Relaxed crystal structures

Zr2As3Se (P4/nmm), relaxed in r2SCAN:
{"group": "P4/nmm", "origin": 2, "cell": {"a": 3.799, "c": 16.263}, "sites": [["Zr", "2c", 0.25, 0.25, 0.1145], ["Zr", "2c", 0.25, 0.25, 0.6221], ["As", "2c", 0.25, 0.25, 0.94], ["As", "4f", 0.75, 0.25, 0.2493], ["Se", "2c", 0.25, 0.25, 0.4381]]}

UAsSe (P4/nmm), relaxed in r2SCAN:
{"group": "P4/nmm", "origin": 2, "cell": {"a": 4.001, "c": 8.677}, "sites": [["U", "2c", 0.25, 0.25, 0.269], ["As", "2a", 0.75, 0.25, 0], ["Se", "2c", 0.25, 0.25, 0.6289]]}

Ta4AsSe (P4mm), relaxed in r2SCAN:
{"group": "P4mm", "cell": {"a": 3.371, "c": 9.927}, "sites": [["As", "1a", 0, 0, 0.1168], ["Ta", "1b", 0.5, 0.5, 0.2299], ["Ta", "1a", 0, 0, 0.4001], ["Ta", "1b", 0.5, 0.5, 0.5561], ["Ta", "1a", 0, 0, 0.7216], ["Se", "1b", 0.5, 0.5, 0.8428]]}

Ta2As (P4/nmm), relaxed in r2SCAN:
{"group": "P4/nmm", "origin": 2, "cell": {"a": 3.393, "c": 9.27}, "sites": [["As", "2c", 0.25, 0.25, 0.1165], ["Ta", "2c", 0.25, 0.25, 0.7667], ["Ta", "2c", 0.25, 0.25, 0.4185]]}

Ta6AsSe (P21/m), relaxed in r2SCAN:
{"group": "P2_1/m", "cell": {"a": 7.091, "b": 3.405, "c": 12.075, "beta": 85.13}, "sites": [["Se", "2e", 0.2589, 0.25, 0.0659], ["Ta", "2e", 0.9627, 0.75, 0.1033], ["As", "2e", 0.6953, 0.25, 0.1997], ["Ta", "2e", 0.3868, 0.75, 0.2122], ["Ta", "2e", 0.0744, 0.25, 0.2816], ["Ta", "2e", 0.769, 0.75, 0.3575], ["Ta", "2e", 0.4606, 0.25, 0.4064], ["Ta", "2e", 0.1537, 0.75, 0.4621]]}

Ta6AsSe3 (P21/m), relaxed in r2SCAN:
{"group": "P2_1/m", "cell": {"a": 13.033, "b": 3.369, "c": 9.633, "beta": 118.88}, "sites": [["Se", "2e", 0.8724, 0.25, 0.044], ["Se", "2e", 0.6377, 0.25, 0.1454], ["Se", "2e", 0.3958, 0.25, 0.1894], ["As", "2e", 0.2133, 0.25, 0.3511], ["Ta", "2e", 0.0509, 0.75, 0.1613], ["Ta", "2e", 0.8138, 0.75, 0.2083], ["Ta", "2e", 0.5801, 0.75, 0.3435], ["Ta", "2e", 0.014, 0.25, 0.3881], ["Ta", "2e", 0.3837, 0.75, 0.3956], ["Ta", "2e", 0.792, 0.25, 0.4489]]}

Ta7AsSe2 (P21/m), relaxed in r2SCAN:
{"group": "P2_1/m", "cell": {"a": 10.16, "b": 3.407, "c": 10.715, "beta": 91.22}, "sites": [["Se", "2e", 0.1947, 0.25, 0.0495], ["Se", "2e", 0.5206, 0.25, 0.1485], ["As", "2e", 0.8462, 0.25, 0.2487], ["Ta", "2e", 0.0047, 0.75, 0.1183], ["Ta", "2e", 0.3253, 0.75, 0.2048], ["Ta", "2e", 0.6426, 0.75, 0.3018], ["Ta", "2e", 0.1335, 0.25, 0.3056], ["Ta", "2e", 0.9447, 0.75, 0.4109], ["Ta", "2e", 0.446, 0.25, 0.4027], ["Ta", "2e", 0.2512, 0.75, 0.4963]]}

Pa2As3Se (P4/nmm), relaxed in r2SCAN:
{"group": "P4/nmm", "origin": 2, "cell": {"a": 4.017, "c": 16.604}, "sites": [["Pa", "2c", 0.25, 0.25, 0.1086], ["Pa", "2c", 0.25, 0.25, 0.6197], ["As", "2c", 0.25, 0.25, 0.9319], ["As", "4f", 0.75, 0.25, 0.2453], ["Se", "2c", 0.25, 0.25, 0.4327]]}

Th2As3Se (P4/nmm), relaxed in r2SCAN:
{"group": "P4/nmm", "origin": 2, "cell": {"a": 4.111, "c": 17.285}, "sites": [["Th", "2c", 0.25, 0.25, 0.1073], ["Th", "2c", 0.25, 0.25, 0.6191], ["As", "2c", 0.25, 0.25, 0.9314], ["As", "4f", 0.75, 0.25, 0.2499], ["Se", "2c", 0.25, 0.25, 0.436]]}

Nb8AsSe (P21/m), relaxed in r2SCAN:
{"group": "P2_1/m", "cell": {"a": 7.047, "b": 3.397, "c": 15.219, "beta": 90.31}, "sites": [["Se", "2e", 0.2657, 0.25, 0.0527], ["As", "2e", 0.7308, 0.25, 0.162], ["Nb", "2e", 0.9775, 0.75, 0.0835], ["Nb", "2e", 0.4238, 0.75, 0.1673], ["Nb", "2e", 0.125, 0.25, 0.2257], ["Nb", "2e", 0.832, 0.75, 0.2863], ["Nb", "2e", 0.5322, 0.25, 0.3244], ["Nb", "2e", 0.2438, 0.75, 0.3724], ["Nb", "2e", 0.9461, 0.25, 0.4297], ["Nb", "2e", 0.6444, 0.75, 0.4771]]}

Nb8AsSe (P4/nmm), relaxed in r2SCAN:
{"group": "P4/nmm", "origin": 2, "cell": {"a": 3.364, "c": 32.72}, "sites": [["As", "2c", 0.25, 0.25, 0.0328], ["Nb", "2c", 0.25, 0.25, 0.934], ["Nb", "2c", 0.25, 0.25, 0.119], ["Nb", "2c", 0.25, 0.25, 0.8326], ["Nb", "2c", 0.25, 0.25, 0.2172], ["Nb", "2c", 0.25, 0.25, 0.7337], ["Nb", "2c", 0.25, 0.25, 0.3169], ["Nb", "2c", 0.25, 0.25, 0.6346], ["Nb", "2c", 0.25, 0.25, 0.4159], ["Se", "2c", 0.25, 0.25, 0.5472]]}

Nb8AsSe (Amm2), relaxed in r2SCAN:
{"group": "Amm2", "cell": {"a": 10.116, "b": 3.486, "c": 10.124}, "sites": [["Nb", "2a", 0, 0, 0], ["Nb", "4c", 0.1534, 0, 0.6817], ["Nb", "4c", 0.2492, 0, 0.3788], ["Nb", "4c", 0.3479, 0, 0.0762], ["Nb", "2b", 0.5, 0, 0.7599], ["As", "2a", 0, 0, 0.2949], ["Se", "2b", 0.5, 0, 0.4618]]}
